Relaxed point defects in InZn2Al3Se8 (P-4)

Each is one defect in a periodic cell, named by the atoms that it adds and removes. Nearby atoms may have rearranged, and its site needn't be the most stable one. Unless it was free, the lattice is the bulk crystal's, which may come from another functional.

Zn in place of one Se atom (Al12In4Se31Zn9, charge +3, atomic moments summing to 0.5 μB), relaxed in r2SCAN+rVV10:
56
Lattice="-11.2351 0 0 0 -11.2351 0 -5.6176 -5.6176 10.9158" pbc="T T T"
In -11.114 -11.002 0.152
Se -7.039 -1.516 1.336
Se -1.566 -6.999 1.44
Se -4.116 -9.84 1.529
Se -7.193 -7.013 1.489
Se -9.73 -4.201 1.54
Se -4.093 -4.183 1.528
Se -1.501 -1.328 1.522
Al -5.605 -8.374 2.644
Al -11.324 -2.832 2.665
Al -5.568 -2.837 2.813
Zn -8.237 -11.486 2.942
Al -11.583 -8.157 3.035
Se -4.163 -12.574 4.013
Se -12.817 -9.868 4.025
Se -9.791 -6.993 3.973
Se -4.212 -6.986 3.99
Se -12.717 -4.22 4.018
Se -7.123 -4.213 3.989
Se -9.908 -12.671 4.15
Se -7.062 -9.757 4.087
Zn -5.658 -5.598 5.413
Al -2.834 -2.798 5.42
Zn -5.574 -11.29 5.515
Zn -11.354 -11.117 5.542
Al -8.537 -8.365 5.513
Al -2.923 -8.399 5.453
Zn -11.272 -5.581 5.458
Al -8.381 -2.869 5.518
Se -12.677 -7.085 6.818
Se -7.018 -7.079 6.829
Se -4.27 -4.136 6.81
Se -12.671 -12.68 6.853
Se -7.039 -12.672 6.872
Se -9.891 -9.75 6.89
Se -4.312 -9.724 6.89
Se -9.836 -4.182 6.874
Al -14.097 -11.207 8.097
Al -14.116 -5.627 8.063
Al -8.461 -11.224 8.168
Al -8.385 -5.624 8.165
Se -12.613 -15.377 9.217
Se -15.51 -12.754 9.297
Se -9.907 -12.721 9.347
Se -12.698 -9.691 9.313
Se -7.042 -9.697 9.341
Se -9.828 -7.152 9.317
Se -7.011 -15.307 9.37
Se -15.551 -7.006 9.387
Zn -13.726 -13.755 10.52
In -11.148 -16.772 10.775
Zn -8.492 -14.064 10.826
Zn -14.231 -8.487 10.753
In -5.612 -11.191 10.864
In -11.249 -11.141 10.88
Zn -8.403 -8.372 10.894

Zn in place of one Se atom (Al12In4Se31Zn9, charge -1, atomic moments summing to 0.6 μB), loosely relaxed in r2SCAN+rVV10:
56
Lattice="-11.2351 0 0 0 -11.2351 0 -5.6176 -5.6176 10.9158" pbc="T T T"
Zn -8.464 -8.869 0.03
Zn -2.765 -8.475 0.012
In -5.647 -5.584 0.017
Zn -2.704 -2.698 0.015
In -10.78 -10.763 0.06
In -11.214 -5.724 0.066
Se -1.342 -1.261 1.418
Se -4.155 -9.848 1.535
Se -7.169 -7.101 1.452
Se -9.741 -4.188 1.542
Se -4.124 -4.124 1.52
Se -7.171 -1.392 1.474
Se -1.351 -7.256 1.609
Zn -9.187 -9.881 2.232
Al -5.644 -8.401 2.719
Al -5.655 -2.77 2.75
Al -11.267 -2.735 2.695
Al -11.127 -8.658 3.009
Se -9.809 -12.583 4.044
Se -4.19 -12.595 4.022
Se -7.131 -9.797 4.04
Se -4.192 -7.023 4.042
Se -12.72 -4.171 3.988
Se -7.112 -4.203 4.011
Se -12.838 -9.915 4.14
Se -9.83 -6.933 4.138
Al -8.447 -14.026 5.44
Zn -5.655 -5.608 5.427
Al -2.841 -2.802 5.422
Zn -5.643 -11.255 5.466
Zn -11.296 -11.238 5.497
Al -2.892 -8.455 5.5
Al -8.485 -8.363 5.49
Zn -11.293 -5.524 5.463
Se -12.644 -7.092 6.811
Se -4.225 -4.183 6.824
Se -12.675 -12.723 6.884
Se -7.031 -12.695 6.862
Se -9.84 -9.801 6.883
Se -4.3 -9.811 6.93
Se -7.017 -7.067 6.877
Se -9.845 -4.123 6.869
Al -14.054 -5.683 8.103
Al -14.092 -11.287 8.193
Al -8.428 -11.248 8.187
Al -8.418 -5.589 8.16
Se -12.582 -15.384 9.21
Se -7.041 -15.328 9.34
Se -12.681 -9.73 9.35
Se -15.517 -7.09 9.312
Se -9.806 -7.148 9.347
Se -9.823 -12.732 9.437
Se -7.009 -9.795 9.443
Se -15.399 -12.834 9.453
Zn -14.15 -8.408 10.823
In -11.241 -5.618 10.839

Zn in place of one Se atom (Al12In4Se31Zn9, charge -3, atomic moments summing to 0.5 μB), loosely relaxed in r2SCAN+rVV10:
56
Lattice="-11.2351 0 0 0 -11.2351 0 -5.6176 -5.6176 10.9158" pbc="T T T"
Zn -2.845 -8.523 0.013
In -5.621 -5.547 0.047
In -11.231 -5.762 0.081
In -5.623 -0.595 0.459
Se -7.152 -7.096 1.433
Se -1.376 -1.311 1.36
Se -3.94 -4.284 1.537
Se -4.186 -9.841 1.56
Se -1.363 -7.306 1.592
Se -9.81 -4.192 1.561
Se -8.016 -0.933 1.606
Zn -9.327 -10.119 1.95
Al -5.393 -2.52 2.45
Al -5.639 -8.396 2.722
Al -11.326 -2.733 2.72
Al -11.029 -8.717 2.894
Se -6.926 -3.991 3.854
Se -4.19 -6.998 4.041
Se -4.041 -12.55 4.101
Se -12.76 -9.888 4.141
Se -7.079 -9.787 4.083
Se -9.806 -6.966 4.081
Se -12.748 -4.156 4.065
Se -9.943 -12.648 4.194
Zn -5.592 -11.244 5.449
Zn -11.268 -5.564 5.429
Zn -5.63 -5.474 5.356
Al -8.393 -2.814 5.369
Al -14.029 -13.987 5.545
Al -8.45 -8.354 5.464
Al -2.858 -8.43 5.46
Zn -11.333 -11.216 5.599
Se -7.014 -12.698 6.82
Se -12.619 -7.1 6.794
Se -7.013 -6.976 6.786
Se -9.807 -4.147 6.794
Se -9.799 -9.781 6.89
Se -4.24 -9.79 6.904
Se -4.162 -4.184 6.886
Se -12.634 -12.687 7.049
Al -8.4 -11.265 8.161
Al -13.973 -5.688 8.174
Al -8.469 -5.626 8.155
Al -14.068 -11.191 8.267
Se -15.616 -7.114 9.123
Se -7.128 -15.313 9.292
Se -9.784 -7.204 9.321
Se -12.418 -15.667 9.435
Se -15.377 -12.796 9.43
Se -9.827 -12.705 9.417
Se -6.939 -9.834 9.38
Se -12.754 -9.612 9.523
In -16.453 -16.412 10.82
Zn -14.047 -14.475 10.851
Zn -8.318 -8.415 10.868
Zn -14.384 -8.2 10.901

Zn in place of one Al atom (Al11In4Se32Zn9, charge -1), relaxed in r2SCAN+rVV10:
56
Lattice="-11.2351 0 0 0 -11.2351 0 -5.6176 -5.6176 10.9158" pbc="T T T"
Zn -8.429 -8.428 0.026
Zn -2.813 -8.433 0.002
Zn -8.433 -2.814 0.004
Se -4.094 -9.838 1.546
Se -7.097 -7.042 1.55
Se -1.517 -7.031 1.534
Se -9.738 -4.208 1.543
Se -4.112 -4.209 1.53
Se -7.106 -1.424 1.531
Se -1.495 -1.421 1.522
Se -9.744 -9.822 1.56
Al -5.617 -8.47 2.803
Al -11.229 -8.389 2.803
Al -11.235 -2.808 2.78
Al -5.609 -2.816 2.778
Se -9.779 -12.628 4.047
Se -4.153 -12.636 4.048
Se -7.075 -9.882 4
Se -12.693 -9.837 4.05
Se -9.782 -6.972 4.006
Se -4.156 -7.018 4.049
Se -12.703 -4.22 4.043
Se -7.075 -4.224 4.043
Zn -5.648 -11.216 5.412
Zn -11.216 -5.647 5.414
Zn -11.213 -11.216 5.485
Al -14.042 -8.429 5.459
Zn -8.425 -8.426 5.453
Zn -5.643 -5.649 5.477
Al -8.426 -2.811 5.453
Al -2.808 -2.812 5.453
Se -12.639 -12.698 6.863
Se -7.018 -12.689 6.859
Se -9.883 -9.788 6.898
Se -4.224 -9.793 6.856
Se -12.628 -7.072 6.866
Se -6.97 -7.067 6.905
Se -9.834 -4.175 6.852
Se -4.218 -4.165 6.855
Al -14.051 -11.243 8.139
Al -8.47 -11.232 8.108
Al -14.042 -5.617 8.136
Al -8.386 -5.625 8.114
Se -12.655 -15.345 9.38
Se -7.027 -15.322 9.366
Se -9.827 -12.761 9.373
Se -15.443 -12.745 9.384
Se -12.661 -9.733 9.373
Se -7.042 -9.744 9.352
Se -15.437 -7.118 9.377
Se -9.82 -7.112 9.356
In -5.619 -16.829 10.901
In -11.236 -11.246 10.9
In -5.636 -11.232 10.908
Zn -8.429 -8.429 10.889
In -11.219 -5.614 10.907

Zn in place of one In atom (Al12In3Se32Zn9, charge -1), relaxed in r2SCAN+rVV10:
56
Lattice="-11.2351 0 0 0 -11.2351 0 -5.6176 -5.6176 10.9158" pbc="T T T"
Zn -8.472 -8.481 0.026
Zn -2.766 -2.749 0.026
Se -9.818 -9.882 1.472
Se -4.116 -9.822 1.542
Se -7.117 -7.046 1.531
Se -1.5 -7.034 1.539
Se -9.729 -4.204 1.544
Se -4.106 -4.193 1.536
Se -7.11 -1.417 1.532
Se -1.411 -1.355 1.467
Al -11.22 -8.463 2.735
Al -11.243 -2.769 2.734
Al -5.617 -8.431 2.774
Al -5.61 -2.804 2.771
Se -9.762 -12.626 4.049
Se -4.149 -12.619 4.042
Se -12.71 -9.833 4.047
Se -7.091 -9.846 4.036
Se -9.79 -7.022 4.041
Se -4.16 -7.006 4.048
Se -12.683 -4.206 4.034
Se -7.078 -4.22 4.043
Zn -11.238 -11.236 5.43
Zn -5.622 -11.234 5.447
Al -8.432 -8.424 5.447
Al -2.802 -2.81 5.447
Al -14.044 -8.419 5.463
Zn -11.238 -5.616 5.45
Zn -5.622 -5.617 5.46
Al -8.429 -2.813 5.461
Se -12.633 -12.681 6.861
Se -7.01 -12.697 6.868
Se -9.835 -9.793 6.856
Se -4.225 -9.777 6.867
Se -12.652 -7.054 6.873
Se -7.019 -7.08 6.859
Se -9.814 -4.187 6.869
Se -4.216 -4.156 6.854
Al -14.047 -11.23 8.151
Al -8.423 -11.242 8.151
Al -14.085 -5.626 8.188
Al -8.383 -5.609 8.194
Se -6.963 -15.427 9.441
Se -12.652 -15.332 9.364
Se -9.815 -12.751 9.38
Se -15.441 -12.74 9.371
Se -12.662 -9.71 9.375
Se -7.035 -9.725 9.368
Se -9.826 -7.131 9.368
Se -15.51 -7.035 9.438
Zn -8.371 -14.091 10.887
In -11.236 -11.226 10.902
In -5.618 -11.23 10.908
Zn -14.108 -8.378 10.884
In -11.235 -5.61 10.897
Zn -5.615 -5.614 10.911

Al in place of one Se atom (Al13In4Se31Zn8, charge +1), loosely relaxed in r2SCAN+rVV10:
56
Lattice="-11.2351 0 0 0 -11.2351 0 -5.6176 -5.6176 10.9158" pbc="T T T"
Zn -2.737 -8.494 0.038
In -5.737 -5.611 0.002
Zn -2.725 -2.607 0.021
In -11.236 -5.69 0.08
Se -1.235 -1.137 1.346
Se -7.301 -7.229 1.383
Se -4.154 -9.87 1.54
Se -9.721 -4.167 1.539
Se -4.278 -4.005 1.462
Se -7.348 -1.201 1.509
Se -1.16 -7.425 1.599
Al -5.667 -8.412 2.648
Al -11.3 -2.73 2.614
Al -9.026 -10.706 2.776
Al -5.74 -2.677 2.785
Al -10.929 -8.803 2.995
Se -4.223 -6.995 3.923
Se -12.722 -4.159 3.918
Se -4.182 -12.56 3.989
Se -7.136 -4.183 3.997
Se -12.769 -9.935 4.067
Se -7.089 -9.807 4.12
Se -9.727 -7.012 4.067
Se -9.877 -12.636 4.152
Zn -11.268 -5.566 5.343
Al -2.867 -8.417 5.363
Zn -5.649 -5.616 5.384
Al -2.833 -2.792 5.381
Al -8.389 -14.07 5.519
Zn -5.575 -11.307 5.527
Zn -11.366 -11.172 5.597
Al -8.476 -8.346 5.574
Se -12.621 -7.095 6.714
Se -4.282 -9.723 6.842
Se -9.865 -4.164 6.835
Se -4.231 -4.169 6.763
Se -12.696 -12.716 6.897
Se -7.03 -12.679 6.901
Se -9.846 -9.786 6.926
Se -6.985 -7.055 6.897
Al -14.041 -5.682 7.994
Al -14.105 -11.198 8.128
Al -8.436 -11.234 8.241
Al -8.423 -5.597 8.165
Se -12.643 -15.353 9.169
Se -15.524 -7.052 9.235
Se -7.035 -15.331 9.342
Se -15.521 -12.713 9.297
Se -12.708 -9.683 9.353
Se -9.862 -7.117 9.351
Se -9.814 -12.736 9.492
Se -7.039 -9.75 9.488
Zn -14.25 -14.314 10.683
In -11.27 -16.762 10.8
In -16.264 -16.292 10.842
Zn -14.239 -8.383 10.777

Al in place of one Se atom (Al13In4Se31Zn8, charge +3), loosely relaxed in r2SCAN+rVV10:
56
Lattice="-11.2351 0 0 0 -11.2351 0 -5.6176 -5.6176 10.9158" pbc="T T T"
In -10.858 -11.095 0.367
Se -7.12 -1.442 1.384
Se -4.137 -9.861 1.534
Se -7.213 -7.018 1.467
Se -1.552 -6.974 1.456
Se -9.72 -4.202 1.542
Se -4.138 -4.126 1.538
Se -1.468 -1.35 1.547
Al -8.795 -11.166 2.391
Al -5.67 -8.427 2.63
Al -11.326 -2.862 2.703
Al -5.616 -2.791 2.835
Al -11.601 -8.046 3.123
Se -7.236 -9.862 3.945
Se -4.165 -12.567 4.016
Se -12.786 -9.845 4.006
Se -4.265 -7.031 3.96
Se -9.766 -6.943 4.026
Se -7.133 -4.211 3.992
Se -9.85 -12.639 4.089
Se -12.701 -4.241 4.071
Al -2.937 -8.402 5.428
Zn -5.656 -5.609 5.401
Al -2.843 -2.802 5.429
Zn -5.638 -11.3 5.467
Zn -11.335 -11.135 5.514
Al -8.526 -8.39 5.509
Zn -11.231 -5.546 5.546
Al -8.348 -2.844 5.521
Se -12.665 -12.671 6.841
Se -4.338 -9.731 6.84
Se -12.692 -7.097 6.809
Se -6.989 -7.108 6.822
Se -4.283 -4.149 6.808
Se -7.014 -12.681 6.904
Se -9.888 -9.769 6.892
Se -9.741 -4.174 6.94
Al -14.101 -11.189 8.068
Al -14.139 -5.653 8.066
Al -8.455 -11.234 8.181
Al -8.273 -5.628 8.241
Se -12.617 -15.404 9.198
Se -15.501 -12.745 9.269
Se -12.673 -9.704 9.301
Se -9.796 -7.145 9.319
Se -9.861 -12.748 9.389
Se -7.044 -9.705 9.358
Se -15.557 -7.048 9.385
Se -6.854 -15.401 9.563
Zn -13.691 -13.728 10.462
Zn -14.192 -8.498 10.746
In -11.158 -5.559 10.772
Zn -8.43 -14.104 10.866
In -16.822 -11.192 10.863
In -11.231 -11.153 10.888
Zn -8.387 -8.363 10.913

Al in place of one Se atom (Al13In4Se31Zn8, charge +5), loosely relaxed in r2SCAN+rVV10:
56
Lattice="-11.2351 0 0 0 -11.2351 0 -5.6176 -5.6176 10.9158" pbc="T T T"
Zn -2.872 -2.817 0.009
Se -1.583 -6.962 1.436
Se -7.009 -1.484 1.41
Se -7.193 -6.992 1.509
Se -1.548 -1.307 1.55
Se -4.062 -9.86 1.557
Se -9.704 -4.246 1.568
Se -4.092 -4.239 1.565
Al -5.558 -8.345 2.586
Al -11.298 -2.841 2.609
Al -5.519 -2.89 2.875
Al -11.675 -8.008 3.148
Al -8.054 -11.596 3.156
Se -4.119 -12.576 4.002
Se -12.825 -9.831 4.025
Se -9.765 -6.96 3.959
Se -4.239 -6.998 4.025
Se -12.701 -4.16 3.993
Se -7.129 -4.226 4.01
Se -7.033 -9.734 4.115
Se -9.897 -12.633 4.156
Al -2.808 -14.012 5.446
Zn -11.275 -5.556 5.412
Zn -5.649 -5.587 5.444
Al -2.934 -8.395 5.485
Zn -5.483 -11.342 5.557
Zn -11.413 -11.02 5.607
Al -8.595 -8.334 5.554
Al -8.36 -2.895 5.558
Se -12.631 -7.08 6.797
Se -7.044 -7.062 6.837
Se -9.94 -4.103 6.848
Se -4.271 -4.1 6.825
Se -12.634 -12.668 6.87
Se -7.026 -12.666 6.871
Se -9.908 -9.718 6.938
Se -4.333 -9.721 6.908
Al -14.044 -5.566 7.992
Al -14.088 -11.197 8.098
Al -8.509 -5.596 8.054
Al -8.446 -11.201 8.167
Se -12.608 -15.331 9.225
Se -7.081 -15.289 9.26
Se -15.507 -12.737 9.297
Se -9.867 -12.722 9.339
Se -12.661 -9.692 9.322
Se -15.341 -7.12 9.293
Se -9.853 -7.126 9.34
Se -7.051 -9.668 9.366
Zn -13.702 -13.686 10.51
In -5.98 -5.97 10.461
In -11.12 -16.688 10.769
Zn -14.174 -8.578 10.824
Zn -8.493 -14.05 10.862
In -11.233 -11.173 10.878
In -5.612 -11.187 10.863

Al in place of one Se atom (Al13In4Se31Zn8, charge -1), loosely relaxed in r2SCAN+rVV10:
56
Lattice="-11.2351 0 0 0 -11.2351 0 -5.6176 -5.6176 10.9158" pbc="T T T"
Zn -2.725 -8.483 0.025
In -11.199 -5.733 0.04
Zn -8.194 -8.643 0.106
In -10.975 -11.196 0.233
Se -4.18 -9.817 1.532
Se -7.073 -6.889 1.534
Se -9.768 -4.163 1.529
Se -4.124 -4.153 1.537
Se -7.175 -1.381 1.452
Se -1.57 -1.416 1.528
Se -1.364 -7.203 1.61
Al -9.294 -9.918 1.833
Al -5.644 -8.351 2.726
Al -11.325 -2.793 2.734
Al -5.662 -2.772 2.735
Al -11.09 -8.581 2.986
Se -9.841 -12.595 4.025
Se -4.207 -12.596 4.02
Se -7.19 -9.778 3.974
Se -7.119 -4.188 4.013
Se -12.801 -9.862 4.122
Se -4.178 -7.019 4.075
Se -12.731 -4.225 4.059
Se -9.811 -6.89 4.166
Al -8.446 -14.015 5.438
Zn -5.677 -11.227 5.42
Zn -5.65 -5.589 5.435
Al -2.86 -2.801 5.434
Zn -11.306 -11.226 5.478
Al -8.48 -8.352 5.488
Al -2.869 -8.443 5.517
Zn -11.281 -5.543 5.539
Se -12.673 -12.713 6.866
Se -7.016 -12.693 6.852
Se -9.837 -9.801 6.871
Se -4.294 -9.825 6.9
Se -12.662 -7.079 6.871
Se -6.998 -7.072 6.875
Se -4.254 -4.151 6.851
Se -9.798 -4.123 6.904
Al -14.081 -5.633 8.144
Al -14.092 -11.288 8.181
Al -8.419 -11.253 8.16
Al -8.37 -5.593 8.191
Se -12.547 -15.342 9.178
Se -12.672 -9.721 9.323
Se -15.525 -7.145 9.26
Se -9.813 -7.139 9.334
Se -9.784 -12.754 9.42
Se -7.003 -9.801 9.416
Se -6.949 -15.419 9.454
Se -15.346 -12.846 9.474
Zn -14.145 -8.409 10.805
In -11.248 -5.593 10.82
In -11.203 -11.172 10.871
Zn -8.397 -8.414 10.893

Al in place of one Se atom (Al13In4Se31Zn8, charge -3), relaxed in r2SCAN+rVV10:
56
Lattice="-11.2351 0 0 0 -11.2351 0 -5.6176 -5.6176 10.9158" pbc="T T T"
In -5.654 -0.005 0.004
In -0.096 -5.643 0.052
Zn -8.61 -8.413 0.182
In -5.434 -6.22 0.498
Se -1.669 -7.147 1.402
Se -1.531 -1.378 1.444
Se -9.874 -10.024 1.471
Se -4.196 -9.786 1.504
Se -9.829 -4.131 1.527
Se -4.117 -4.11 1.558
Se -7.151 -1.431 1.555
Se -7.851 -6.993 2.057
Al -5.75 -8.193 2.605
Al -11.312 -8.484 2.693
Al -5.595 -2.775 2.786
Al -11.304 -2.728 2.778
Al -9.66 -7.038 3.796
Se -4.134 -12.591 4.047
Se -6.888 -9.854 4.033
Se -12.725 -4.138 4.049
Se -9.8 -12.592 4.078
Se -12.801 -9.871 4.058
Se -4.187 -6.985 4.077
Se -7.059 -4.159 4.109
Zn -10.911 -5.486 5.11
Al -8.36 -8.452 5.36
Al -8.414 -13.974 5.512
Al -2.815 -13.999 5.453
Zn -11.256 -11.156 5.485
Zn -5.49 -11.155 5.465
Al -14.009 -8.369 5.486
Zn -5.614 -5.619 5.513
Se -12.519 -6.935 6.727
Se -6.932 -12.62 6.835
Se -12.636 -12.685 6.879
Se -9.788 -9.766 6.863
Se -6.936 -7.109 6.933
Se -9.83 -4.095 6.889
Se -4.188 -4.136 6.891
Se -4.105 -9.78 6.953
Al -8.409 -11.231 8.123
Al -13.934 -5.589 8.101
Al -8.426 -5.637 8.057
Al -13.957 -11.243 8.282
Se -9.808 -12.762 9.174
Se -7.007 -15.41 9.283
Se -15.264 -7.21 9.277
Se -9.876 -7.092 9.322
Se -15.493 -12.731 9.41
Se -7.044 -9.708 9.386
Se -12.717 -15.266 9.487
Se -12.469 -10.037 9.651
Zn -8.529 -14.12 10.723
In -5.589 -5.766 10.719
Zn -13.91 -8.551 10.88
Zn -8.515 -8.42 10.881

Al in place of one Se atom (Al13In4Se31Zn8, charge +2, atomic moments summing to 0.4 μB), relaxed in r2SCAN+rVV10:
56
Lattice="-11.2351 0 0 0 -11.2351 0 -5.6176 -5.6176 10.9158" pbc="T T T"
In -10.943 -10.691 0.606
Se -7.05 -1.502 1.41
Se -4.109 -9.831 1.509
Se -7.192 -6.991 1.501
Se -1.617 -6.973 1.505
Se -9.73 -4.222 1.534
Se -4.082 -4.145 1.518
Se -1.44 -1.305 1.537
Al -8.634 -11.214 2.499
Al -11.437 -8.526 2.626
Al -5.634 -8.417 2.631
Al -11.311 -2.836 2.67
Al -5.555 -2.832 2.846
Se -9.889 -7.141 3.89
Se -4.147 -12.58 4.038
Se -12.827 -9.882 4.027
Se -7.137 -9.855 4.004
Se -4.249 -7.041 3.991
Se -7.102 -4.23 3.997
Se -9.838 -12.672 4.115
Se -12.682 -4.211 4.051
Al -8.561 -8.379 5.445
Al -2.881 -8.407 5.438
Zn -11.254 -5.685 5.415
Zn -5.644 -5.625 5.428
Al -2.822 -2.809 5.447
Zn -5.604 -11.307 5.512
Zn -11.358 -11.133 5.501
Al -8.349 -2.876 5.522
Se -7.023 -7.124 6.798
Se -9.807 -4.234 6.833
Se -4.284 -4.133 6.826
Se -12.658 -12.676 6.864
Se -7.022 -12.694 6.909
Se -9.895 -9.757 6.865
Se -4.326 -9.707 6.868
Se -12.703 -7.082 6.856
Al -14.111 -11.192 8.081
Al -8.464 -11.211 8.149
Al -14.146 -5.616 8.116
Al -8.33 -5.623 8.185
Se -12.589 -15.372 9.222
Se -15.491 -12.742 9.319
Se -9.908 -12.699 9.339
Se -12.742 -9.676 9.338
Se -7.031 -9.711 9.341
Se -9.798 -7.15 9.328
Se -6.973 -15.387 9.495
Se -15.593 -6.783 9.602
Zn -13.696 -13.745 10.529
Zn -8.453 -14.012 10.814
Zn -14.284 -8.434 10.758
In -11.148 -5.56 10.794
In -5.658 -11.229 10.905
In -11.245 -11.12 10.887
Zn -8.329 -8.323 10.905

Al in place of one Se atom (Al13In4Se31Zn8, charge +4, atomic moments summing to 0.4 μB), loosely relaxed in r2SCAN+rVV10:
56
Lattice="-11.2351 0 0 0 -11.2351 0 -5.6176 -5.6176 10.9158" pbc="T T T"
Zn -2.888 -2.821 0.012
Se -7.032 -1.481 1.329
Se -1.58 -6.968 1.43
Se -4.099 -9.845 1.543
Se -7.185 -6.997 1.506
Se -9.722 -4.211 1.543
Se -4.112 -4.219 1.581
Se -1.563 -1.326 1.551
Al -5.579 -8.351 2.636
Al -11.306 -2.834 2.648
Al -5.59 -2.833 2.836
Al -11.68 -7.997 3.164
Al -7.719 -11.937 3.498
Se -4.132 -12.57 3.999
Se -12.83 -9.823 4.025
Se -4.202 -6.981 4.015
Se -9.772 -6.946 3.97
Se -12.727 -4.191 3.992
Se -7.138 -4.248 3.994
Se -9.949 -12.622 4.127
Se -7.049 -9.704 4.103
Al -2.82 -14.01 5.425
Zn -5.652 -5.596 5.42
Zn -11.263 -5.532 5.432
Zn -5.539 -11.297 5.52
Al -2.937 -8.396 5.491
Al -8.563 -8.345 5.524
Al -8.374 -2.828 5.482
Zn -11.381 -11.057 5.556
Se -12.649 -7.056 6.801
Se -7.051 -7.044 6.839
Se -9.895 -4.088 6.836
Se -4.278 -4.104 6.809
Se -12.655 -12.659 6.851
Se -7.038 -12.653 6.893
Se -9.901 -9.724 6.907
Se -4.321 -9.736 6.911
Al -14.061 -5.552 8.011
Al -14.088 -11.203 8.105
Al -8.492 -5.572 8.064
Al -8.46 -11.197 8.173
Se -12.59 -15.322 9.203
Se -7.054 -15.275 9.278
Se -15.506 -12.749 9.302
Se -9.883 -12.718 9.347
Se -12.658 -9.699 9.314
Se -15.373 -7.118 9.277
Se -9.832 -7.117 9.328
Se -7.058 -9.664 9.367
Zn -13.685 -13.691 10.507
In -5.983 -5.975 10.482
In -11.152 -16.719 10.766
Zn -14.154 -8.54 10.808
Zn -8.502 -14.055 10.86
In -11.235 -11.157 10.891
In -5.612 -11.188 10.856

Al in place of one Se atom (Al13In4Se31Zn8, charge -2, atomic moments summing to 0.4 μB), loosely relaxed in r2SCAN+rVV10:
56
Lattice="-11.2351 0 0 0 -11.2351 0 -5.6176 -5.6176 10.9158" pbc="T T T"
Zn -2.737 -8.454 0.005
In -11.222 -5.716 0.02
Zn -2.777 -2.804 0.002
In -10.968 -10.999 0.243
Zn -8.363 -8.722 0.164
Se -4.178 -9.802 1.52
Se -7.086 -6.933 1.527
Se -9.775 -4.164 1.516
Se -7.133 -1.419 1.488
Se -1.544 -1.406 1.501
Se -1.425 -7.136 1.594
Se -4.082 -4.211 1.556
Al -9.213 -10.106 1.952
Al -5.634 -8.351 2.741
Al -11.313 -2.773 2.722
Al -5.62 -2.812 2.742
Al -11.054 -8.63 2.793
Se -9.818 -12.625 4.049
Se -4.192 -12.608 4.035
Se -7.111 -4.203 4.022
Se -12.785 -9.833 4.077
Se -7.095 -9.781 4.057
Se -4.171 -7 4.082
Se -9.828 -6.929 4.11
Se -12.716 -4.211 4.056
Al -2.838 -14.033 5.442
Zn -11.302 -11.204 5.427
Zn -5.656 -5.594 5.448
Zn -5.633 -11.232 5.468
Al -8.486 -8.352 5.458
Al -2.846 -8.441 5.493
Zn -11.262 -5.571 5.498
Al -8.454 -2.811 5.458
Se -9.842 -9.795 6.848
Se -4.238 -4.156 6.848
Se -12.662 -12.682 6.857
Se -7.027 -12.695 6.86
Se -4.257 -9.801 6.913
Se -12.656 -7.073 6.857
Se -7.034 -7.062 6.875
Se -9.835 -4.146 6.898
Al -8.433 -11.242 8.148
Al -14.075 -5.641 8.15
Al -14.074 -11.264 8.193
Al -8.421 -5.604 8.198
Se -12.583 -15.334 9.202
Se -15.53 -7.103 9.297
Se -7.017 -15.391 9.397
Se -9.81 -12.74 9.398
Se -7.017 -9.781 9.393
Se -12.659 -9.709 9.354
Se -9.839 -7.152 9.369
Se -15.355 -12.812 9.458
Zn -14.145 -8.381 10.82
In -11.279 -5.58 10.839
In -11.215 -11.19 10.898

Al in place of one Se atom (Al13In4Se31Zn8, charge -4, atomic moments summing to 0.6 μB), relaxed in r2SCAN+rVV10:
56
Lattice="-11.2351 0 0 0 -11.2351 0 -5.6176 -5.6176 10.9158" pbc="T T T"
Zn -8.594 -8.425 0.134
In -5.625 -0.091 0.078
In -11.268 -5.753 0.187
In -5.422 -6.203 0.49
Se -9.911 -9.991 1.446
Se -1.817 -7.199 1.447
Se -1.541 -1.357 1.43
Se -4.195 -9.735 1.509
Se -4.133 -4.062 1.53
Se -9.781 -4.046 1.576
Se -7.244 -1.46 1.611
Se -7.86 -7.001 2.037
Al -5.744 -8.174 2.594
Al -11.387 -8.474 2.664
Al -5.636 -2.777 2.782
Al -11.284 -2.676 2.769
Al -9.685 -7.065 3.763
Se -4.155 -12.596 4.045
Se -6.884 -9.832 4.031
Se -12.714 -4.098 4.033
Se -9.797 -12.559 4.101
Se -12.792 -9.885 4.091
Se -4.192 -6.977 4.084
Se -7.038 -4.183 4.144
Zn -10.904 -5.481 5.073
Al -8.366 -8.437 5.361
Al -8.411 -13.972 5.501
Al -2.809 -13.981 5.456
Zn -11.229 -11.146 5.52
Zn -5.492 -11.142 5.461
Al -14.013 -8.368 5.484
Zn -5.585 -5.632 5.552
Se -12.525 -6.924 6.711
Se -6.937 -12.612 6.825
Se -12.619 -12.68 6.875
Se -9.767 -9.746 6.885
Se -6.93 -7.125 6.934
Se -9.824 -4.101 6.87
Se -4.169 -4.128 6.896
Se -4.103 -9.777 6.952
Al -8.428 -5.656 8.038
Al -8.384 -11.213 8.146
Al -13.912 -5.574 8.114
Al -13.961 -11.264 8.274
Se -9.82 -12.75 9.146
Se -7.022 -15.414 9.266
Se -15.466 -12.774 9.344
Se -15.26 -7.2 9.264
Se -9.853 -7.122 9.268
Se -6.994 -9.771 9.437
Se -12.678 -15.303 9.509
Se -12.49 -10.026 9.639
Zn -8.562 -14.131 10.687
In -5.593 -5.765 10.703
Zn -8.482 -8.421 10.827
Zn -13.923 -8.545 10.885
